Relaxed structures from a DFT study of ZnEt2 adsorbed on a free monolayer of WS2

They can include metastable forms and reference structures, such as a clean host or a free molecule. Learned potentials proposed many of the starting structures, and made any amorphous part.

A slab (C4H10S32W16Zn), relaxed in r2SCAN+rVV10 with the first atom held:
63
Lattice="12.6823 0 0 -6.3411 10.9832 0 0 0 27" pbc="T T F"
S 1.585 0.915 5
S 4.755 0.916 5.002
S 7.923 0.916 5
S 11.095 0.915 5
S -0.003 3.664 5
S 3.17 3.665 5
S 6.339 3.664 5.002
S 9.51 3.666 5.001
S -1.588 6.408 5.005
S 1.583 6.41 5.001
S 4.756 6.41 5.003
S 7.925 6.411 5.005
S -3.173 9.153 5.005
S -0.003 9.153 5.004
S 3.169 9.155 5.002
S 6.339 9.155 5.005
W -0.001 1.832 6.559
W 3.17 1.834 6.561
W 6.34 1.833 6.564
W 9.509 1.833 6.56
W -1.587 4.577 6.567
W 1.585 4.579 6.562
W 4.754 4.579 6.565
W 7.924 4.579 6.564
W -3.172 7.324 6.568
W -0.002 7.323 6.566
W 3.169 7.324 6.563
W 6.34 7.325 6.567
W -4.758 10.07 6.567
W -1.587 10.07 6.566
W 1.583 10.069 6.564
W 4.754 10.07 6.567
S 1.586 0.921 8.123
S 4.754 0.919 8.126
S 7.926 0.917 8.126
S 11.094 0.924 8.122
S 0.001 3.658 8.122
S 3.168 3.663 8.126
S 6.339 3.663 8.127
S 9.507 3.66 8.125
S -1.586 6.407 8.132
S 1.585 6.409 8.126
S 4.753 6.409 8.128
S 7.924 6.408 8.13
S -3.173 9.155 8.13
S -0.001 9.154 8.128
S 3.167 9.153 8.126
S 6.338 9.155 8.131
H 0.258 0.099 10.548
H -1.726 4.428 10.532
H 0.803 4.866 10.686
H 4.085 10.587 10.656
Zn -0.752 2.257 11.344
C 12.332 0.365 11.421
C -1.137 4.153 11.414
C 0.108 5.04 11.513
H -0.144 6.106 11.495
H 5.037 9.376 11.503
C 4.762 10.436 11.501
H 0.297 0.194 12.289
H -1.795 4.337 12.272
H 0.664 4.857 12.436
H 4.18 10.619 12.408

A slab (C4H10S32W16Zn), relaxed in r2SCAN+rVV10 with the first atom held:
63
Lattice="12.6823 0 0 -6.3411 10.9832 0 0 0 27" pbc="T T F"
S 1.585 0.915 5
S 4.753 0.916 4.997
S 7.924 0.914 4.995
S 11.095 0.915 4.994
S -0.002 3.663 4.998
S 3.169 3.662 5
S 6.338 3.663 4.999
S 9.509 3.664 4.997
S -1.587 6.408 5
S 1.584 6.408 5
S 4.754 6.408 5.001
S 7.923 6.408 5
S -3.174 9.152 4.999
S -0.002 9.152 4.999
S 3.169 9.152 4.999
S 6.341 9.152 5
W -0.003 1.832 6.559
W 3.17 1.831 6.562
W 6.34 1.831 6.558
W 9.509 1.832 6.556
W -1.588 4.577 6.561
W 1.583 4.577 6.561
W 4.754 4.577 6.563
W 7.924 4.577 6.562
W -3.173 7.322 6.562
W -0.002 7.323 6.562
W 3.169 7.323 6.563
W 6.339 7.323 6.564
W -4.757 10.068 6.563
W -1.587 10.068 6.56
W 1.584 10.069 6.561
W 4.754 10.069 6.56
S 1.581 0.918 8.123
S 4.759 0.915 8.119
S 7.925 0.917 8.122
S 11.091 0.917 8.115
S -0.003 3.661 8.124
S 3.167 3.662 8.124
S 6.339 3.659 8.124
S 9.51 3.659 8.123
S -1.587 6.407 8.124
S 1.583 6.408 8.125
S 4.754 6.408 8.126
S 7.925 6.407 8.125
S -3.172 9.152 8.124
S -0.002 9.155 8.124
S 3.169 9.155 8.125
S 6.339 9.155 8.125
H -0.651 1.899 10.628
H -2.707 10.829 10.604
H 4.087 2.372 10.714
H 5.162 10.359 10.652
Zn 1.476 0.837 11.418
C 11.339 0.038 11.507
H 10.283 0.328 11.486
C 3.369 0.447 11.481
C -0.411 1.256 11.483
H 5.326 1.44 11.543
C 4.26 1.694 11.554
H -2.779 10.786 12.346
H -0.589 1.875 12.37
H 5.148 10.417 12.405
H 4.076 2.268 12.465

A slab (C4H10S32W16Zn), relaxed in r2SCAN+rVV10 with the first atom held:
63
Lattice="12.6823 0 0 -6.3411 10.9832 0 0 0 27" pbc="T T F"
S 1.585 0.915 5
S 4.756 0.917 4.997
S 7.927 0.916 4.999
S 11.098 0.916 5
S -0.001 3.661 5.001
S 3.169 3.66 4.997
S 6.342 3.66 4.995
S 9.514 3.66 5
S -1.585 6.407 5
S 1.583 6.406 4.997
S 4.755 6.407 4.991
S 7.928 6.406 4.996
S -3.171 9.153 4.997
S 0.001 9.152 4.997
S 3.171 9.156 4.996
S 6.342 9.155 4.998
W 0 1.831 6.563
W 3.171 1.831 6.561
W 6.341 1.831 6.56
W 9.512 1.83 6.563
W -1.585 4.577 6.563
W 1.586 4.577 6.561
W 4.756 4.576 6.555
W 7.926 4.575 6.559
W -3.17 7.323 6.561
W 0 7.323 6.561
W 3.17 7.323 6.555
W 6.341 7.322 6.554
W -4.755 10.068 6.562
W -1.584 10.069 6.558
W 1.585 10.068 6.56
W 4.756 10.068 6.561
S 1.586 0.916 8.125
S 4.756 0.915 8.123
S 7.926 0.915 8.123
S 11.097 0.914 8.125
S 0.001 3.662 8.125
S 3.173 3.663 8.123
S 6.34 3.662 8.121
S 9.51 3.662 8.124
S -1.586 6.409 8.126
S 1.588 6.409 8.123
S 4.755 6.408 8.109
S 7.923 6.405 8.12
S 6.341 9.148 8.124
S -3.167 9.155 8.118
S 0 9.154 8.123
S 3.17 9.151 8.122
H -3.455 7.797 10.638
H -4.826 9.972 10.552
H 5.314 5.3 10.717
H 3.908 7.451 10.677
Zn 6.953 7.081 11.411
C -4.278 9.64 11.438
H -3.319 10.169 11.434
C 5.335 6.026 11.537
C -4.098 8.119 11.466
H 3.15 6.183 11.63
C 4.031 6.831 11.569
H -4.839 9.996 12.306
H 3.994 7.505 12.428
H -3.561 7.828 12.378
H 5.42 5.427 12.452
